Relaxed structures from a DFT study of a C vacancy near the interface of SiO2 on 4H-SiC(11-20)

They can include metastable forms and reference structures, such as a clean host or a free molecule. Learned potentials proposed many of the starting structures, and made any amorphous part.

A periodic cell (C159H8O114Si212, charge +1, net moment 1 μB), relaxed in HSE06:
493
Lattice="10.6618 10.0772 0 -10.6618 10.0772 0 0.455 0.5969 26.1351" pbc="T T T"
Si 7.8 10.214 0
C 8.075 12.142 0.32
C -2.559 12.191 0.55
C -4.261 9.524 0.61
Si -7.919 10.237 0.645
Si 2.836 10.228 0.648
C -7.856 12.15 0.601
C 2.826 12.153 0.584
C -6.15 7.076 0.651
C 4.55 7.056 0.7
C -0.601 7.216 0.743
Si -4.35 7.627 0.663
Si 6.325 7.601 0.732
Si -2.549 10.282 0.727
Si 6.314 12.765 0.696
Si 4.551 15.259 0.716
Si 1.006 2.622 0.754
C 0.921 4.517 0.795
C -4.348 4.57 0.788
Si 4.58 5.176 0.764
Si -0.752 5.346 0.788
C -9.689 9.533 0.79
C 1.107 9.508 0.758
Si 1.015 12.711 0.766
Si -4.328 12.804 0.8
C 0.916 14.622 0.787
Si -0.761 15.443 0.823
C -0.693 17.352 0.804
Si 1.187 7.665 0.901
C -4.313 14.678 0.867
Si 1.108 17.761 0.882
C 6.499 9.41 1.005
Si -1.683 2.66 2.041
C 0.072 2.001 2.246
C -1.656 4.565 2.244
C -3.404 7.086 2.207
Si -6.969 7.703 2.247
Si -1.622 7.758 2.228
C -7.018 9.608 2.197
C -1.646 9.646 2.233
C 3.692 9.606 2.236
Si -5.23 10.219 2.159
Si 0.134 10.237 2.228
C 5.477 12.098 2.24
Si -6.977 12.733 2.2
Si 3.7 12.734 2.183
Si -1.64 12.791 2.154
C 3.675 14.621 2.241
C 3.678 4.536 2.265
Si 1.905 5.148 2.298
Si -3.428 5.195 2.287
C 7.281 7.1 2.298
Si 3.718 7.701 2.28
Si -10.518 10.225 2.306
Si 5.469 10.213 2.282
C -5.213 12.106 2.273
C 0.122 12.123 2.264
C -1.632 14.686 2.3
Si 1.901 15.235 2.292
Si -1.615 17.764 2.339
C 1.984 7.017 2.386
Si -3.405 15.281 2.361
C 1.947 17.113 2.359
O 9.134 9.52 2.53
C -4.315 9.601 3.717
C -7.889 12.12 3.745
C 2.799 12.123 3.741
C 8.138 12.099 3.671
C -2.533 12.151 3.729
Si 0.991 2.66 3.796
C -4.314 4.548 3.802
C 1.002 4.537 3.815
Si -0.77 5.178 3.79
Si 4.571 5.182 3.805
C -6.063 7.084 3.766
C -0.758 7.086 3.773
C 4.609 7.082 3.802
Si -4.291 7.714 3.756
Si 1.026 7.7 3.829
Si 6.37 7.705 3.83
C -9.64 9.589 3.804
C 1.025 9.593 3.771
C 6.38 9.59 3.822
Si -7.86 10.232 3.764
Si 2.799 10.23 3.77
Si -2.539 10.256 3.761
Si -4.318 12.741 3.798
Si 1.016 12.741 3.798
Si 6.347 12.736 3.768
C -4.318 14.633 3.844
C 1.021 14.625 3.827
Si -0.746 15.258 3.841
Si 4.573 15.26 3.78
C -0.739 17.163 3.845
Si 1.042 17.771 3.847
Si 8.114 10.241 3.856
C 0.122 2.039 5.329
Si -1.647 2.67 5.279
C -1.654 4.553 5.317
C 3.678 4.557 5.33
Si -3.426 5.191 5.328
Si 1.903 5.184 5.343
C -3.416 7.087 5.3
Si -6.959 7.707 5.312
Si -1.645 7.714 5.31
Si 3.691 7.707 5.329
C -6.977 9.597 5.297
C -1.653 9.607 5.297
C 3.691 9.598 5.311
C 9.02 9.601 5.339
Si -5.2 10.228 5.286
Si 0.129 10.229 5.313
Si 5.464 10.234 5.349
C -5.209 12.12 5.322
C 0.128 12.12 5.326
C 5.466 12.123 5.314
Si -6.988 12.745 5.301
Si -1.648 12.749 5.303
Si 3.684 12.747 5.295
C 3.69 14.636 5.317
Si 1.917 15.262 5.349
C 1.915 7.081 5.351
C 7.255 7.081 5.353
Si -10.525 10.231 5.35
C -1.645 14.636 5.352
Si -3.422 15.262 5.367
C 1.927 17.159 5.359
Si -1.641 17.781 5.37
C -6.076 7.087 6.84
C -0.754 7.088 6.845
Si -4.303 7.713 6.841
C -4.313 9.601 6.828
Si -7.862 10.232 6.847
Si -2.537 10.233 6.841
C -7.873 12.125 6.838
C -2.541 12.127 6.84
C 2.795 12.126 6.833
C 8.122 12.128 6.826
Si 1.014 2.674 6.871
C -4.309 4.564 6.861
C 1.016 4.56 6.872
Si -0.758 5.192 6.855
Si 4.573 5.19 6.868
C 4.581 7.085 6.856
Si 1.023 7.712 6.873
Si 6.353 7.711 6.878
C -9.638 9.6 6.868
C 1.017 9.601 6.851
C 6.35 9.6 6.873
Si 2.794 10.232 6.85
Si 8.12 10.237 6.877
Si -4.319 12.746 6.864
Si 1.017 12.748 6.867
Si 6.346 12.755 6.857
C -4.315 14.635 6.883
C 1.024 14.637 6.876
Si -0.749 15.267 6.88
Si 4.579 15.27 6.855
C -0.741 17.165 6.881
Si 1.034 17.787 6.884
C 0.122 2.054 8.407
Si -1.651 2.681 8.382
C -1.643 4.567 8.385
C 3.685 4.562 8.398
Si -3.417 5.199 8.393
Si 1.911 5.196 8.408
C -3.412 7.093 8.374
C 1.916 7.091 8.4
C 7.251 7.09 8.399
Si -6.964 7.713 8.377
Si -1.639 7.717 8.384
Si 3.69 7.713 8.388
C -6.977 9.602 8.377
C -1.65 9.606 8.376
C 3.681 9.602 8.386
C 9.016 9.606 8.396
Si -5.202 10.233 8.377
Si 0.126 10.237 8.393
Si 5.454 10.237 8.403
C -5.208 12.127 8.396
C 0.124 12.13 8.405
C 5.457 12.131 8.392
Si -6.984 12.751 8.382
Si -1.652 12.753 8.389
Si 3.679 12.752 8.377
C -1.643 14.641 8.4
C 3.691 14.641 8.387
Si -3.418 15.271 8.412
Si 1.917 15.272 8.409
C 1.924 17.168 8.404
Si -1.637 17.793 8.41
Si 0.129 20.316 8.406
C -4.302 4.569 9.928
C 1.027 4.569 9.944
Si -0.746 5.202 9.918
Si 4.582 5.195 9.935
C -6.067 7.089 9.895
C -0.74 7.096 9.913
C 4.59 7.089 9.907
Si -4.294 7.719 9.911
Si 1.03 7.721 9.934
Si 6.363 7.719 9.929
C -9.648 9.613 9.937
C -4.316 9.609 9.912
C 1.01 9.613 9.931
C 6.344 9.609 9.931
Si -7.871 10.235 9.918
Si -2.541 10.238 9.915
Si 2.786 10.235 9.923
Si 8.119 10.241 9.929
C -7.879 12.127 9.905
C -2.546 12.133 9.923
C 2.784 12.127 9.9
C 8.117 12.135 9.916
Si -4.322 12.755 9.941
Si 6.342 12.759 9.937
C -4.306 14.643 9.941
C 1.028 14.645 9.942
Si -0.746 15.276 9.929
Si 4.585 15.274 9.923
C -0.737 17.172 9.93
Si 1.034 17.798 9.936
Si 1.011 2.682 9.956
Si 1.011 12.757 9.951
C -1.628 4.575 11.447
C -3.378 7.1 11.434
C 7.281 7.099 11.448
Si -6.955 7.709 11.423
Si 3.703 7.708 11.435
C -6.984 9.598 11.448
C -1.655 9.617 11.447
Si -5.221 10.247 11.449
Si -6.997 12.753 11.437
Si 3.665 12.753 11.431
C 0.108 2.077 11.513
Si -1.661 2.688 11.456
C 3.694 4.557 11.466
Si -3.403 5.204 11.458
Si 1.929 5.205 11.48
C 1.929 7.099 11.461
Si -1.61 7.731 11.453
C 3.676 9.598 11.456
C 9.007 9.617 11.456
Si 5.439 10.248 11.461
Si 0.118 10.253 11.472
C -5.222 12.138 11.479
C 5.441 12.14 11.476
C 0.108 12.152 11.508
Si -1.662 12.762 11.461
C 3.696 14.635 11.451
C -1.63 14.65 11.455
Si -3.407 15.279 11.471
Si 1.93 15.282 11.474
C 1.933 17.176 11.454
Si -1.611 17.807 11.465
Si 0.119 20.332 11.478
C -6.005 7.034 12.885
C 4.65 7.034 12.903
Si -4.275 7.74 12.945
C -7.932 12.111 12.913
C 2.731 12.11 12.906
C -4.282 4.571 13.007
C 1.081 4.621 13.05
Si -0.71 5.232 12.96
Si 4.596 5.157 13.011
C -0.705 7.113 12.992
Si 1.075 7.744 13.012
Si 6.384 7.739 12.957
C -4.356 9.629 12.976
C 0.998 9.619 13.004
C 6.303 9.63 12.988
Si -7.897 10.231 12.982
Si -2.579 10.226 12.978
Si 2.764 10.232 12.987
Si 8.082 10.226 12.986
C -2.581 12.123 12.989
C 8.08 12.123 12.98
Si -4.335 12.763 13.035
Si 6.327 12.765 13.031
C -4.285 14.646 13.02
C 1.08 14.696 13.04
Si 4.599 15.235 12.991
Si -0.711 15.307 12.965
C -0.704 17.189 12.999
Si 1.077 17.82 13.003
C 0.999 19.697 13.007
Si 1.013 2.723 13.069
Si 1.014 12.799 13.058
Si -1.692 2.736 14.423
Si -6.796 7.685 14.38
Si 3.863 7.688 14.402
Si -7.096 12.675 14.436
Si 3.567 12.678 14.425
Si -1.687 12.811 14.433
C -1.625 4.616 14.461
Si -3.374 5.308 14.482
C -3.399 7.168 14.493
C 2.079 7.213 14.536
C 7.264 7.165 14.499
Si -1.639 7.705 14.514
C -6.944 9.526 14.468
C 3.715 9.531 14.482
C -1.675 9.56 14.456
C 8.988 9.559 14.463
Si 0.032 10.222 14.502
Si 10.696 10.217 14.512
C -1.625 14.691 14.47
Si -3.375 15.382 14.495
C 2.084 17.285 14.509
Si -1.637 17.78 14.521
C 0.049 2.038 14.599
C 3.724 4.5 14.596
Si 1.992 5.331 14.601
Si -5.219 10.228 14.561
Si 5.443 10.232 14.573
C -5.309 12.124 14.559
C 0.057 12.119 14.586
C 5.354 12.128 14.558
C 3.724 14.58 14.566
Si 1.995 15.408 14.582
H -2.17 9.935 15.359
H 8.494 9.933 15.367
H -7.792 12.162 15.632
H 2.87 12.173 15.623
O -5.898 7.278 15.717
O 4.769 7.283 15.736
O -4.228 5.017 15.84
O 0.957 5.061 15.822
O -0.96 6.928 15.835
O -7.605 9.487 15.77
O -4.462 9.482 15.813
O 3.057 9.494 15.786
O 6.203 9.484 15.823
O 0.964 15.14 15.808
O -0.956 17.004 15.841
Si -0.649 5.321 15.899
O 0.558 9.474 15.852
O 8.418 12.434 15.933
O -5.185 12.769 15.856
O 5.462 12.784 15.852
O -4.227 15.089 15.855
Si -0.64 15.397 15.9
Si 1.795 18.483 15.933
O 0.563 19.529 15.855
O 0.296 2.438 15.992
Si -4.368 7.84 15.963
Si 6.304 7.841 15.968
Si 1.786 8.426 15.957
O -2.209 12.426 15.955
O 0.331 12.518 15.972
Si -5.665 14.356 15.994
Si 4.987 14.376 15.961
Si -1.03 2.826 16.925
Si -0.978 12.898 16.927
O -1.083 4.443 17.199
O -1.055 14.515 17.203
O 1.715 17.658 17.304
O 4.397 4.599 17.445
O -3.741 7.548 17.434
O 6.971 7.54 17.42
O 1.68 7.662 17.363
O 4.35 14.731 17.387
O -1.108 2.103 18.328
O -0.986 12.175 18.334
Si -3.51 8.201 18.911
Si 7.201 8.163 18.91
Si 4.572 14.379 18.936
Si 1.799 17.867 18.896
Si 1.732 7.881 18.958
O -2.053 8.92 18.977
O 8.659 8.882 19.005
Si -6.09 14.379 19.014
O -7.29 8.054 19.162
O 5.889 9.085 19.157
O -4.798 9.161 19.155
O 3.914 12.955 19.218
O 6.156 14.327 19.244
O 3.311 8.108 19.251
O 0.63 9.014 19.334
O -6.489 12.859 19.306
O 0.703 19.003 19.26
O -4.557 14.558 19.468
O 3.784 10.501 19.61
O -7.033 10.442 19.677
O 1.473 16.555 19.792
Si -1.356 2.12 19.916
O 3.635 5.273 19.87
O 1.377 6.579 19.855
Si -6.253 9.069 19.853
Si 4.439 9.079 19.865
Si -1.352 12.267 19.9
O 3.845 15.445 19.885
Si -0.828 9.287 19.993
Si -0.72 19.292 19.966
O 7.219 7.108 20.119
O -3.507 7.158 20.136
O -2.886 12.667 20.139
O 1.788 2.181 20.225
Si 3.277 11.872 20.195
O 1.679 12.047 20.232
Si -7.312 11.881 20.261
O 7.762 12.514 20.282
O 9.807 10.758 20.396
O -1.025 10.809 20.464
Si 6.876 13.826 20.603
O -0.494 3.238 20.689
O -0.471 13.347 20.711
Si -3.762 13.886 20.709
Si 2.425 5.778 20.799
Si 2.532 15.79 20.757
O -2.919 4.936 21.243
Si 0.985 3.083 21.291
Si 1.007 13.081 21.28
O 1.821 14.471 21.339
O -0.894 8.487 21.388
O -6.072 8.672 21.407
O 4.614 8.723 21.433
O -2.89 15.044 21.413
O -0.69 18.468 21.367
O 1.644 4.542 21.465
Si -3.475 6.412 21.566
Si -3.467 16.536 21.591
O 5.711 13.557 21.681
O -6.902 11.927 21.819
O 3.685 11.979 21.754
O -4.786 13.374 21.828
O 3.046 6.676 22
O 3.048 16.688 22.005
O -4.966 6.429 22.202
O 5.678 6.435 22.161
Si -6.247 7.398 22.381
Si 4.424 7.43 22.386
O 8.191 9.897 22.468
Si 4.972 12.452 22.568
O -2.501 7.039 22.689
O 5.997 11.228 22.703
Si -5.615 12.314 22.69
O -2.576 17.326 22.686
Si -1.614 18.62 22.678
O 1.011 2.385 22.766
Si -1.636 8.391 22.807
O 0.999 12.426 22.772
O -4.735 11.011 22.987
O -2.644 9.597 23.157
Si 7.463 11.049 23.304
O 8.322 12.417 23.451
O -6.308 7.919 23.91
O 4.423 7.918 23.926
Si -3.46 10.746 23.939
O -0.498 4.009 24.037
O -0.506 8.299 23.97
O -2.586 12.114 23.976
O 4.531 12.994 24.013
Si 0.918 3.244 24.127
O -6.08 12.954 24.088
O -0.629 13.864 24.084
O -0.803 18.717 24.078
Si 0.849 13.222 24.165
O 2.307 4.066 24.337
O -3.067 4.662 24.359
O 2.216 14.103 24.356
O -3.066 14.658 24.487
Si -1.941 3.467 24.566
O 7.306 10.579 24.818
Si -2.02 13.391 24.783
Si 3.679 3.659 25.147
Si 3.633 13.74 25.117
Si -6.757 8.357 25.379
Si 3.995 8.35 25.406
Si -0.344 8.983 25.415
O -4.192 10.468 25.392
Si -2.924 5.825 25.502
O -3.253 7.434 25.464
O 7.453 7.425 25.539
O -6.868 9.993 25.506
O 3.988 9.994 25.538
O 4.296 15.171 25.534
O 0.77 2.52 25.576
O 4.358 5.077 25.575
O 0.988 9.951 25.555
O -1.503 10.108 25.55
O 0.763 12.528 25.633
Si -2.889 15.88 25.559
Si -0.657 19.269 25.598
O 0.746 20.152 25.65
O -1.325 5.672 25.708
O 2.501 7.761 25.72
H 5.941 12.914 25.706
O -1.278 15.753 25.708
O 2.394 17.866 25.691
H -4.64 12.982 25.763
H 1.892 15.616 26.048
H 1.911 5.495 26.056

A periodic cell (C159H8O114Si212), relaxed in HSE06:
493
Lattice="10.6618 10.0772 0 -10.6618 10.0772 0 0.455 0.5969 26.1351" pbc="T T T"
Si 7.73 10.184 0.005
C 8.063 12.138 0.295
C -4.26 9.523 0.613
Si -7.925 10.233 0.649
C -7.857 12.148 0.604
C 2.827 12.148 0.586
C -2.559 12.192 0.555
C -6.151 7.074 0.653
C 4.553 7.06 0.709
C -0.599 7.215 0.747
Si -4.351 7.626 0.664
Si 6.33 7.683 0.745
Si 2.85 10.219 0.655
Si -2.549 10.284 0.73
Si 6.308 12.749 0.692
Si 4.552 15.253 0.718
Si 1.002 2.617 0.758
C 0.92 4.513 0.797
C -4.35 4.567 0.789
Si 4.584 5.189 0.771
Si -0.753 5.345 0.791
C -9.692 9.53 0.789
C 1.11 9.507 0.766
Si 1.019 12.707 0.77
Si -4.329 12.808 0.805
C 0.914 14.617 0.79
Si -0.764 15.444 0.828
C -0.697 17.346 0.801
Si 1.192 7.662 0.904
C -4.316 14.674 0.878
Si 1.097 17.758 0.877
C 6.454 9.453 0.962
Si -1.695 2.649 2.022
C 0.066 1.995 2.245
C -1.659 4.561 2.243
C -3.405 7.084 2.208
Si -6.973 7.699 2.246
Si -1.622 7.756 2.229
C -7.019 9.605 2.2
C -1.646 9.645 2.236
C 3.695 9.604 2.245
Si -5.233 10.218 2.16
Si 0.137 10.233 2.232
Si 5.507 10.191 2.242
C 5.478 12.096 2.244
Si -6.977 12.733 2.202
Si 3.709 12.725 2.184
Si -1.639 12.791 2.157
C 3.673 14.617 2.242
Si 0.133 0.139 2.306
C 3.677 4.534 2.269
Si 1.906 5.147 2.3
Si -3.431 5.189 2.285
C 7.276 7.083 2.307
Si 3.722 7.706 2.28
C -5.215 12.102 2.277
C 0.123 12.119 2.267
C -1.633 14.68 2.306
Si 1.9 15.232 2.292
Si -1.632 17.765 2.331
C 1.983 7.014 2.391
Si -3.407 15.284 2.368
C 1.944 17.111 2.357
O 9.152 9.509 2.555
C -4.317 9.598 3.719
C -7.892 12.118 3.746
C -2.535 12.147 3.733
C 2.798 12.119 3.744
C 8.134 12.093 3.665
Si 0.985 2.656 3.792
C -4.315 4.545 3.804
C 0.999 4.533 3.817
Si -0.773 5.173 3.786
Si 4.571 5.182 3.807
C -6.065 7.081 3.767
C -0.76 7.082 3.775
C 4.607 7.079 3.807
Si -4.293 7.711 3.755
Si 1.026 7.698 3.829
Si 6.369 7.712 3.827
C -9.639 9.587 3.805
C 1.024 9.59 3.778
C 6.362 9.591 3.847
Si -7.864 10.229 3.764
Si 2.805 10.224 3.768
Si 8.096 10.229 3.841
Si -2.54 10.254 3.762
Si -4.32 12.74 3.8
Si 1.018 12.738 3.799
Si 6.342 12.727 3.763
C 1.019 14.623 3.829
Si -0.749 15.258 3.84
Si 4.572 15.255 3.778
C -0.742 17.161 3.843
Si 1.036 17.768 3.843
C -4.322 14.625 3.852
C 0.118 2.035 5.329
Si -1.652 2.663 5.27
C -1.656 4.548 5.317
C 3.675 4.554 5.333
Si -3.429 5.187 5.325
Si 1.901 5.182 5.341
C -3.418 7.084 5.302
Si -6.962 7.705 5.31
Si -1.647 7.711 5.309
Si 3.691 7.707 5.327
C -6.978 9.595 5.298
C -1.655 9.604 5.3
C 3.686 9.596 5.319
C 9.014 9.6 5.339
Si -10.531 10.227 5.346
Si -5.202 10.225 5.286
Si 0.128 10.226 5.313
C -5.212 12.116 5.326
C 0.126 12.118 5.329
C 5.464 12.121 5.319
Si -6.991 12.744 5.3
Si -1.649 12.748 5.302
Si 3.684 12.742 5.294
C 3.688 14.634 5.319
Si 1.916 15.26 5.347
C 1.912 7.077 5.355
C 7.251 7.078 5.358
Si 5.463 10.227 5.353
C -1.647 14.634 5.355
Si -3.424 15.262 5.366
C 1.925 17.156 5.358
Si -1.645 17.78 5.365
C -6.077 7.085 6.841
C -0.756 7.086 6.846
Si -4.305 7.711 6.839
C -4.315 9.599 6.83
Si -7.865 10.23 6.844
Si -2.539 10.231 6.84
Si 2.792 10.229 6.85
C -7.876 12.122 6.839
C -2.543 12.125 6.843
C 2.792 12.124 6.837
C 8.12 12.126 6.825
Si 1.011 2.672 6.867
C -4.311 4.562 6.862
C 1.014 4.557 6.873
Si -0.761 5.188 6.852
Si 4.571 5.189 6.867
C 4.579 7.084 6.86
Si 1.021 7.709 6.872
Si 6.352 7.711 6.877
C -9.641 9.598 6.868
C 1.014 9.599 6.856
C 6.346 9.6 6.887
Si 8.116 10.234 6.873
Si -4.321 12.745 6.863
Si 1.015 12.746 6.866
Si 6.343 12.752 6.854
C -4.317 14.633 6.887
C 1.022 14.635 6.877
Si -0.752 15.266 6.878
Si 4.578 15.268 6.853
C -0.744 17.163 6.882
Si 1.03 17.786 6.881
C 0.12 2.052 8.407
Si -1.654 2.678 8.377
C -1.645 4.565 8.385
C 3.683 4.56 8.4
Si -3.419 5.197 8.39
Si 1.909 5.194 8.406
C -3.413 7.091 8.375
C 1.914 7.09 8.403
C 7.25 7.088 8.403
Si -6.966 7.712 8.375
Si -1.64 7.715 8.382
Si 3.689 7.713 8.387
C -6.979 9.6 8.378
C -1.652 9.604 8.378
C 3.678 9.601 8.391
C 9.014 9.605 8.397
Si -5.204 10.232 8.375
Si 0.124 10.235 8.392
Si 5.453 10.235 8.406
C -5.21 12.125 8.398
C 0.121 12.129 8.407
C 5.455 12.13 8.396
Si -6.987 12.75 8.38
Si -1.654 12.752 8.388
Si 3.677 12.751 8.376
C -1.645 14.64 8.402
C 3.689 14.639 8.388
Si -3.42 15.271 8.411
Si 1.916 15.271 8.407
C 1.922 17.166 8.404
Si -1.639 17.792 8.407
Si 0.126 20.314 8.404
C -4.303 4.569 9.929
C 1.025 4.568 9.944
Si -0.748 5.2 9.915
Si 4.58 5.195 9.934
C -6.068 7.089 9.895
C -0.741 7.095 9.914
C 4.588 7.088 9.909
Si -4.296 7.719 9.909
Si 1.029 7.721 9.933
Si 6.362 7.719 9.929
C -9.65 9.613 9.937
C -4.318 9.608 9.912
C 1.008 9.612 9.933
C 6.342 9.609 9.937
Si -7.873 10.234 9.916
Si -2.542 10.237 9.914
Si 2.785 10.234 9.923
Si 8.118 10.239 9.928
C -7.88 12.126 9.906
C -2.548 12.132 9.924
C 2.782 12.126 9.903
C 8.115 12.134 9.916
Si -4.323 12.754 9.94
Si 1.009 12.757 9.95
Si 6.34 12.758 9.936
C -4.307 14.642 9.944
C 1.027 14.644 9.942
Si -0.747 15.276 9.927
Si 4.584 15.273 9.921
C -0.738 17.171 9.93
Si 1.032 17.798 9.933
Si 1.009 2.681 9.953
C -1.629 4.575 11.446
C -3.379 7.1 11.434
Si -6.956 7.708 11.421
Si 3.702 7.708 11.435
C -6.985 9.598 11.448
C -1.657 9.617 11.447
Si -5.222 10.247 11.447
Si -6.999 12.752 11.436
Si 3.664 12.753 11.43
C 0.107 2.076 11.513
Si -1.663 2.687 11.452
C 3.693 4.557 11.467
Si -3.404 5.204 11.456
Si 1.928 5.205 11.479
C 1.928 7.099 11.462
C 7.28 7.099 11.45
Si -1.61 7.731 11.45
C 3.675 9.598 11.459
C 9.006 9.617 11.457
Si 5.438 10.248 11.463
Si 0.117 10.253 11.471
C -5.223 12.138 11.48
C 5.439 12.14 11.478
C 0.106 12.152 11.509
Si -1.664 12.763 11.46
C -1.631 14.65 11.456
C 3.695 14.635 11.453
Si -3.408 15.279 11.47
Si 1.929 15.282 11.472
C 1.932 17.176 11.453
Si -1.612 17.807 11.463
Si 0.118 20.332 11.477
C -6.005 7.033 12.884
C 4.65 7.034 12.905
Si -4.275 7.74 12.943
C -7.933 12.111 12.914
C 2.73 12.111 12.908
C -4.283 4.571 13.007
Si -0.71 5.233 12.957
Si 4.595 5.157 13.011
C -0.705 7.114 12.992
Si 1.075 7.744 13.011
Si 6.383 7.74 12.957
C -4.357 9.63 12.975
C 0.997 9.62 13.005
C 6.303 9.631 12.99
Si -7.898 10.231 12.979
Si -2.58 10.227 12.977
Si 2.763 10.233 12.987
Si 8.082 10.227 12.985
C -2.583 12.123 12.99
C 8.078 12.124 12.978
Si -4.336 12.764 13.033
Si 6.326 12.766 13.029
C -4.286 14.646 13.021
C 1.079 14.697 13.04
Si 4.599 15.235 12.99
Si -0.712 15.307 12.964
C -0.704 17.189 12.999
Si 1.076 17.82 13
C 0.998 19.697 13.007
Si 1.011 2.723 13.067
C 1.08 4.622 13.05
Si 1.013 12.8 13.057
Si -1.693 2.738 14.418
Si -6.795 7.685 14.377
Si 3.864 7.689 14.403
Si -7.097 12.676 14.435
Si 3.566 12.679 14.425
Si -1.688 12.812 14.433
C -1.625 4.618 14.458
Si -3.375 5.309 14.48
C -3.399 7.169 14.493
C 2.079 7.214 14.537
C 7.264 7.167 14.501
Si -1.64 7.706 14.512
C -6.944 9.526 14.465
C 3.714 9.532 14.482
C -1.676 9.561 14.455
C 8.987 9.559 14.464
Si 0.031 10.223 14.502
Si 10.697 10.216 14.512
C -1.626 14.692 14.469
Si -3.376 15.383 14.495
C 2.085 17.285 14.505
Si -1.637 17.781 14.52
C 0.048 2.038 14.597
C 3.723 4.501 14.598
Si 1.992 5.332 14.6
Si -5.219 10.229 14.558
Si 5.442 10.233 14.572
C -5.31 12.124 14.558
C 0.056 12.12 14.586
C 5.353 12.129 14.558
C 3.724 14.581 14.568
Si 1.995 15.408 14.58
H -2.17 9.935 15.358
H 8.494 9.934 15.368
H -7.79 12.163 15.633
H 2.872 12.175 15.625
O -5.898 7.28 15.716
O 4.77 7.287 15.738
O -4.227 5.018 15.839
O 0.956 5.064 15.822
O -0.96 6.932 15.833
O -7.605 9.489 15.766
O -4.462 9.485 15.812
O 3.056 9.496 15.787
O 6.202 9.488 15.824
O 0.964 15.141 15.806
O -0.956 17.005 15.84
Si -0.65 5.324 15.895
O 0.557 9.475 15.852
O 8.414 12.439 15.926
O -5.183 12.769 15.855
O 5.464 12.784 15.852
O -4.226 15.09 15.856
Si -0.64 15.399 15.898
Si 1.798 18.481 15.929
O 0.564 19.526 15.855
O 0.292 2.442 15.989
Si -4.368 7.843 15.963
Si 6.306 7.846 15.969
Si 1.786 8.427 15.958
O -2.21 12.428 15.955
O 0.329 12.519 15.973
Si -5.664 14.356 15.995
Si 4.988 14.376 15.963
Si -1.035 2.833 16.92
Si -0.979 12.901 16.928
O -1.088 4.45 17.194
O -1.056 14.518 17.202
O 1.734 17.647 17.294
O 4.403 4.596 17.448
O -3.739 7.555 17.433
O 6.976 7.552 17.419
O 1.681 7.665 17.364
O 4.359 14.729 17.392
O -1.118 2.111 18.319
O -0.988 12.181 18.335
Si -3.505 8.206 18.913
Si 7.208 8.175 18.911
Si 4.588 14.371 18.941
Si 1.817 17.86 18.886
Si 1.74 7.884 18.96
O -2.046 8.921 18.979
O 8.668 8.892 19.006
Si -6.082 14.377 19.018
O -7.273 8.053 19.153
O 3.322 8.102 19.245
O 5.894 9.096 19.157
O -4.79 9.17 19.157
O 3.932 12.944 19.216
O 6.172 14.317 19.242
O 0.717 18.994 19.235
O 0.637 9.018 19.335
O -6.47 12.853 19.305
O -4.55 14.564 19.473
O 3.771 10.493 19.608
O -7.033 10.441 19.682
O 1.492 16.547 19.781
Si -1.339 2.122 19.911
O 3.633 5.265 19.869
O 1.384 6.582 19.855
Si -6.246 9.072 19.854
Si 4.443 9.079 19.867
Si -1.348 12.275 19.904
O 3.86 15.434 19.891
Si -0.82 9.291 19.997
Si -0.698 19.292 19.957
O 7.219 7.109 20.108
O -3.508 7.158 20.132
O -2.878 12.682 20.148
O 1.804 2.196 20.227
Si 3.286 11.87 20.199
O 1.689 12.057 20.233
Si -7.3 11.884 20.265
O 7.779 12.509 20.29
O 9.864 10.767 20.363
O -1.02 10.815 20.462
Si 6.889 13.822 20.608
O -0.48 3.247 20.675
O -0.46 13.353 20.708
Si -3.754 13.902 20.72
Si 2.431 5.78 20.802
Si 2.545 15.787 20.758
O -2.912 4.941 21.24
Si 0.993 3.09 21.294
Si 1.014 13.085 21.287
O 1.828 14.475 21.344
O -0.884 8.496 21.392
O -6.064 8.673 21.407
O 4.615 8.727 21.434
O -2.881 15.063 21.417
O -0.652 18.464 21.352
O 1.647 4.55 21.471
Si -3.472 6.415 21.566
Si -3.459 16.558 21.591
O 5.715 13.557 21.675
O -6.887 11.932 21.821
O 3.699 11.973 21.754
O -4.779 13.387 21.835
O 3.055 6.679 21.996
O 3.055 16.694 22
O -4.963 6.431 22.202
O 5.685 6.445 22.157
O 8.23 9.935 22.324
Si -6.241 7.402 22.386
Si 4.431 7.437 22.395
Si 4.988 12.445 22.571
O -2.498 7.052 22.681
O 6.02 11.228 22.688
Si -5.606 12.324 22.699
O -2.573 17.371 22.666
Si -1.597 18.66 22.652
O 1.012 2.39 22.766
Si -1.631 8.401 22.811
O 1 12.428 22.775
O -4.723 11.022 22.99
O -2.635 9.612 23.154
Si 7.522 11.066 23.218
O 8.306 12.479 23.374
O -6.306 7.923 23.911
O 4.422 7.912 23.932
Si -3.45 10.757 23.947
O -0.498 4.011 24.042
O -0.504 8.304 23.974
O -2.584 12.129 23.984
O 4.535 12.994 24.006
Si 0.916 3.245 24.133
O -6.079 12.961 24.092
O -0.627 13.868 24.083
O -0.807 18.764 24.058
Si 0.849 13.223 24.171
O 2.308 4.064 24.338
O -3.066 4.682 24.349
O 2.221 14.096 24.357
O -3.069 14.674 24.495
Si -1.953 3.468 24.551
O 7.496 10.507 24.685
Si -2.02 13.411 24.793
Si 3.64 13.732 25.122
Si 3.679 3.664 25.156
Si 4.001 8.349 25.419
Si -6.759 8.355 25.385
Si -0.341 8.984 25.423
O -4.188 10.469 25.393
Si -2.925 5.825 25.507
O -3.255 7.436 25.465
O -6.867 9.991 25.51
O 3.954 9.99 25.52
O 4.294 15.169 25.534
O 0.774 2.515 25.576
O 4.358 5.079 25.584
O 7.452 7.436 25.561
O 0.986 9.953 25.562
O -1.505 10.108 25.552
O 0.76 12.529 25.636
Si -2.897 15.9 25.578
Si -0.685 19.296 25.602
O 0.754 20.14 25.646
O -1.324 5.682 25.709
O 2.501 7.753 25.724
H 5.926 12.934 25.698
O -1.283 15.739 25.718
O 2.395 17.862 25.691
H -4.639 12.976 25.769
H 1.911 5.493 26.06
H 1.891 15.611 26.052
